Relaxed surfaces of CaLa2Bi2 (I4/mmm)

Miller indices refer to the conventional cell with roughly a = 4.7 Å, c = 30.1 Å. A slab's termination, or an adsorbate's site, needn't be the most stable one. Unless it was free, the lattice is the bulk crystal's, which may come from another functional.

A (3 1 10) slab (32 Bi, 16 Ca and 32 La atoms), relaxed in r2SCAN+rVV10 with the first 36 atoms held:
80
Lattice="14.962 0 0 0 17.1846 0 0 0 27.9027" pbc="T T F"
La 4.489 3.095 11.922
La 10.473 9.932 11.94
Bi 5.985 13.406 11.922
Bi 8.977 16.806 11.94
La 1.496 16.969 11.861
La 13.466 13.243 12.001
Bi 2.992 9.323 12.234
Ca 5.237 6.839 12.604
Ca 12.718 6.839 12.604
Bi 7.481 4.355 12.974
La 11.97 0.436 13.208
Bi 4.489 0.272 13.287
La 0 3.746 13.269
La 5.985 10.583 13.287
La 8.977 13.894 13.348
Bi 1.496 14.057 13.269
Bi 13.466 9.974 13.581
Ca 0.748 7.49 13.951
Ca 8.229 7.49 13.951
Bi 2.992 5.007 14.321
Bi 0 0.924 14.634
La 7.481 1.087 14.555
La 10.473 4.398 14.616
La 1.496 11.235 14.634
Bi 11.97 14.709 14.616
La 4.489 14.545 14.695
Bi 8.977 10.626 14.928
Ca 3.74 8.142 15.298
Ca 11.221 8.142 15.298
Bi 13.466 5.658 15.668
La 2.992 1.738 15.902
Bi 10.473 1.575 15.981
La 5.985 5.049 15.963
La 11.97 11.886 15.981
La 0 15.197 16.042
Bi 7.481 15.36 15.963
La 2.972 1.149 8.226
Ca 3.3 4.657 8.21
Ca 10.966 4.923 8.271
La 0.216 15.006 8.254
Bi 5.883 2.299 8.985
Bi 3.184 15.402 9.201
La 13.555 1.865 9.274
Bi 0.134 12.106 9.285
Ca 14.255 5.502 9.523
La 10.62 15.638 9.505
Ca 6.696 5.554 9.617
Bi 12.041 7.838 9.606
Bi 1.487 2.956 10.45
La 8.882 2.524 10.556
La 14.84 9.283 10.617
Bi 10.502 12.789 10.611
Bi 13.489 16.207 10.668
La 5.914 16.374 10.708
La 2.978 12.616 10.86
Bi 7.479 8.541 11.029
Ca 2.315 6.241 11.147
Ca 9.709 6.25 11.152
Bi 11.966 3.627 11.62
Bi 4.489 11.372 16.281
Bi 8.98 6.491 16.906
Ca 6.679 8.737 17.046
Ca 14.082 8.857 17.031
La 13.478 2.264 17.093
La 1.566 5.61 17.248
La 10.553 15.789 17.201
Bi 2.939 15.995 17.161
Bi 5.946 2.171 17.281
La 7.522 12.485 17.31
Bi 0.124 11.98 17.511
Bi 4.344 6.928 18.215
Ca 2.557 9.493 18.24
Ca 10.037 9.519 18.231
La 5.799 16.503 18.409
La 2.96 13.269 18.627
Bi 1.345 2.801 18.66
Bi 13.309 16.593 18.748
Bi 10.411 12.798 18.83
La 13.398 13.578 19.655
La 1.316 17.064 19.684

A (107) slab (16 Bi, 8 Ca and 16 La atoms), relaxed in r2SCAN+rVV10 with the first 19 atoms held:
40
Lattice="4.7314 0 0 -2.3657 22.6622 0 0 0 30.5277" pbc="T T F"
Bi 0 19.113 12.171
La 0 6.446 12.474
La 2.366 10.192 13.018
Bi 0 0.781 13.341
Ca 2.366 14.019 13.649
Bi 2.366 4.594 13.957
La 2.366 17.846 14.28
La 0 21.591 14.824
Bi 0 8.925 15.127
Ca 0 12.29 15.264
Bi 0 15.655 15.401
La 0 2.989 15.704
La 2.366 6.734 16.248
Bi 2.366 19.986 16.571
Ca 2.366 10.561 16.879
Bi 2.366 1.137 17.187
La 2.366 14.388 17.51
La 0 18.134 18.053
Bi 0 5.468 18.357
La 0 1.999 7.921
Ca 0 19.761 8.345
La 2.366 5.628 8.732
Bi 2.366 0.156 9.101
Bi 0 4.11 10.222
Ca 2.366 17.653 10.236
Bi 2.366 7.96 10.738
La 2.366 21.335 10.993
La 2.366 2.325 11.687
Ca 0 15.577 11.835
Bi 0 12.392 12.107
Bi 0 12.178 18.425
Ca 0 8.985 18.786
La 2.366 22.257 18.852
La 2.366 3.221 19.526
Bi 2.366 16.613 19.79
Bi 0 20.48 20.333
Ca 2.366 6.735 20.385
Bi 0 1.852 21.397
La 2.366 18.942 21.78
La 2.366 0.045 22.557

A (107) slab (24 Bi, 12 Ca and 24 La atoms), relaxed in r2SCAN+rVV10 with the first 19 atoms held:
60
Lattice="4.7314 0 0 -2.3657 22.6622 0 0 0 36.9877" pbc="T T F"
Bi 0 15.655 15.401
La 0 2.989 15.704
La 2.366 6.734 16.248
Bi 2.366 19.986 16.571
Ca 2.366 10.561 16.879
Bi 2.366 1.137 17.187
La 2.366 14.388 17.51
La 0 18.134 18.053
Bi 0 5.468 18.357
Ca 0 8.833 18.494
Bi 0 12.198 18.631
La 2.366 22.194 18.934
La 2.366 3.277 19.478
Bi 2.366 16.529 19.801
Ca 2.366 7.104 20.109
Bi 0 20.342 20.417
La 2.366 10.931 20.74
La 0 14.676 21.283
Bi 0 2.01 21.587
La 0 2.047 7.955
Ca 0 19.806 8.314
La 2.366 5.553 8.769
Bi 2.366 0.195 9.109
Ca 2.366 17.669 10.115
Bi 0 4.08 10.321
Bi 2.366 7.902 10.765
La 2.366 21.362 10.965
Ca 0 15.643 11.738
La 2.366 2.288 11.761
Bi 0 12.433 12.036
Bi 0 19.166 12.087
La 0 6.419 12.553
La 2.366 10.256 12.841
Bi 0 0.689 13.415
Ca 2.366 14.026 13.529
Bi 2.366 4.572 14.031
La 2.366 17.848 14.148
La 0 21.557 14.839
Bi 0 8.945 15.114
Ca 0 12.319 15.228
Ca 0 5.341 21.768
Bi 0 8.715 21.885
La 2.366 18.778 22.143
La 0 22.474 22.821
Bi 2.366 13.097 22.965
Ca 2.366 3.612 23.466
Bi 0 16.983 23.566
La 2.366 7.385 24.16
La 0 11.255 24.438
Bi 2.366 21.153 24.801
Bi 0 5.198 24.966
La 2.366 15.392 25.232
Ca 0 1.981 25.363
La 0 18.961 25.985
Bi 2.366 9.757 26.22
Bi 0 13.606 26.69
Ca 0 22.408 26.954
Bi 2.366 17.588 27.839
La 2.366 12.111 28.194
La 0 15.768 28.97

A (217) slab (24 Bi, 12 Ca and 24 La atoms), relaxed in r2SCAN+rVV10 with the first 24 atoms held:
60
Lattice="10.5797 0 0 1.058 17.152 0 0 0 27.9328" pbc="T T F"
Bi 5.29 9.014 11.817
Ca 7.406 6.395 11.897
Bi 9.522 3.776 11.978
La 1.058 13.203 12.157
La 8.464 10.081 12.479
Bi 7.406 17.033 12.67
Ca 10.58 6.852 12.852
Bi 4.232 13.823 13.033
La 2.116 3.623 13.224
La 9.522 0.502 13.546
Bi 1.058 9.928 13.725
Ca 3.174 7.309 13.806
Bi 5.29 4.69 13.887
La 7.406 14.116 14.066
La 4.232 10.995 14.387
Bi 2.116 0.795 14.578
Ca 6.348 7.766 14.76
Bi 10.58 14.736 14.942
La 8.464 4.536 15.133
La 5.29 1.415 15.454
Bi 7.406 10.842 15.634
Ca 9.522 8.222 15.714
Bi 1.058 5.603 15.795
La 3.174 15.03 15.975
La 2.502 14.773 8.216
Ca 8.179 5.084 8.787
Bi 5.444 15.32 8.844
Bi 2.291 11.92 9.248
La 10.672 1.993 9.611
Ca 1.012 5.471 9.677
Bi 9.539 7.932 10.006
La 8.394 15.785 9.955
Bi 3.146 2.824 10.14
La 5.322 12.394 10.431
Ca 4.351 5.886 10.539
La 2.01 9.149 10.647
Bi 1.047 16.163 10.67
Bi 8.509 12.873 11.091
La 6.293 2.774 11.322
La 4.256 16.784 11.65
La 10.597 11.895 16.31
Bi 8.43 1.741 16.545
Ca 2.157 8.702 16.713
Bi 6.384 15.592 16.823
La 1.038 2.264 17.159
La 4.31 5.454 17.165
Bi 3.213 11.793 17.465
Bi 7.461 6.674 17.685
La 9.569 15.871 17.693
Ca 5.246 9.123 18.034
La 6.421 12.737 18.211
Bi 4.072 2.578 18.375
La 10.61 6.445 18.823
Bi 1.935 16.648 18.839
Ca 8.54 9.659 18.954
Bi 9.63 12.755 19.405
La 5.021 16.835 19.395
Bi 3.018 7.379 19.53
Ca 1.348 10.025 19.819
La 2.102 13.706 19.785

A (213) slab (20 Bi, 10 Ca and 20 La atoms), relaxed in r2SCAN+rVV10 with the first 20 atoms held:
50
Lattice="10.5797 0 0 -1.058 15.793 0 0 0 26.3835" pbc="T T F"
Bi 4.232 7.783 11.272
Ca 6.348 1.488 11.484
Bi 7.406 10.986 11.695
La 4.232 4.712 11.902
Bi 0 14.933 11.966
La 7.406 7.818 12.345
Ca 9.522 1.701 12.52
La 0 11.377 12.695
Bi 7.406 4.262 13.075
La 3.174 14.483 13.138
Bi 0 8.209 13.345
Ca 2.116 1.914 13.557
Bi 3.174 11.412 13.768
La 0 5.137 13.975
Bi 6.348 15.358 14.038
La 3.174 8.244 14.418
Ca 5.29 2.126 14.593
La 6.348 11.802 14.768
Bi 3.174 4.687 15.148
La 9.522 14.908 15.211
Bi 8.471 13.97 7.923
Ca 6.936 0.388 8.118
La 8.689 10.59 8.817
Bi 5.512 3.234 8.971
Ca 10.469 0.996 9.112
La 0.96 13.697 9.138
Bi 8.614 7.442 9.203
Bi 1.188 10.579 9.589
La 8.361 4.385 9.925
Bi 4.15 14.345 9.988
Ca 3.264 1.362 10.087
La 1.055 7.416 10.446
La 4.188 10.962 10.815
Bi 1.028 3.812 10.932
La 7.39 14.087 11.07
Bi 6.385 8.622 15.403
Bi 9.494 11.863 15.903
Ca 8.46 2.423 16.027
La 6.391 5.537 16.004
Bi 2.125 15.761 16.177
La 9.573 8.666 16.3
La 2.101 12.224 16.638
Ca 1.151 2.43 17.129
La 5.251 15.244 17.093
Bi 9.541 5.287 17.174
Bi 1.968 9.094 17.582
La 2.032 5.953 17.864
Bi 5.156 12.261 17.911
Ca 4.641 3.073 18.127
La 5.022 9.178 18.201

A (323) slab (32 Bi, 16 Ca and 32 La atoms), relaxed in r2SCAN+rVV10 with the first 31 atoms held:
80
Lattice="17.0593 0 0 -7.2174 15.5955 0 0 0 26.5799" pbc="T T F"
Ca -1.312 15.099 11.337
La 0.656 5.565 11.447
La 14.435 2.552 11.725
Bi 3.937 12.638 11.686
Bi 0.656 8.774 11.855
Ca -4.593 15.016 11.988
Bi 14.435 5.662 12.121
Bi 11.154 1.798 12.291
La 0.656 11.884 12.251
La -2.625 8.871 12.529
Ca 9.186 14.933 12.639
La 11.154 5.4 12.749
La 7.874 2.387 13.027
Bi -2.625 12.472 12.987
Bi 11.154 8.608 13.157
Ca 5.905 14.85 13.29
Bi 7.874 5.497 13.423
Bi 4.593 1.633 13.593
La 11.154 11.718 13.553
La 7.874 8.705 13.831
Ca 2.625 14.767 13.941
La 4.593 5.234 14.051
La 1.312 2.221 14.329
Bi 7.874 12.307 14.289
Bi 4.593 8.442 14.459
Ca -0.656 14.685 14.592
Bi 1.312 5.331 14.724
Bi 15.091 1.467 14.894
La 4.593 11.553 14.855
La 1.312 8.539 15.133
Ca -3.937 14.602 15.243
Ca -1.29 15.518 7.859
La -0.188 3.124 8.043
Bi -0.163 6.219 8.214
Bi 13.748 2.421 8.446
Ca -5.06 15.52 8.411
La -0.346 9.33 8.885
La 13.712 5.886 9.044
Ca 8.55 15.298 8.989
Bi -0.145 12.813 9.067
Bi -3.48 9.143 9.187
La 10.537 2.821 9.285
Bi 10.421 5.959 9.462
Bi 7.244 2.204 9.682
Ca 5.247 15.204 9.699
La -3.319 12.237 9.808
La 10.438 9.151 10.114
La 7.226 5.739 10.331
Bi 10.485 12.837 10.302
Ca 1.903 14.998 10.305
La 4.005 2.675 10.458
Bi 7.158 8.995 10.468
Bi 3.948 5.802 10.757
Bi 0.692 1.972 10.96
La 7.243 12.099 11.066
La 3.999 8.974 11.393
La -2.033 5.105 15.184
La 11.781 2.015 15.503
Bi 1.272 12.106 15.573
Bi -1.978 8.269 15.811
Bi 11.868 5.117 16.111
La -2.08 11.386 16.059
Bi 8.547 1.302 16.236
La 11.796 8.379 16.256
Ca 9.988 14.739 16.448
La 8.591 4.954 16.462
La 5.287 1.904 16.738
Bi -5.281 11.857 16.821
Ca 6.53 14.489 16.863
Bi 8.594 8.153 17.109
La 8.529 11.293 17.29
Bi 2.172 1.428 17.404
Bi 5.443 4.991 17.38
La 5.31 8.242 17.542
Ca 3.114 14.398 17.551
La 2.296 4.77 17.711
Bi 5.247 11.712 18.131
Ca -0.482 14.08 18.173
Bi 2.126 7.905 18.361
La 2.115 10.994 18.509
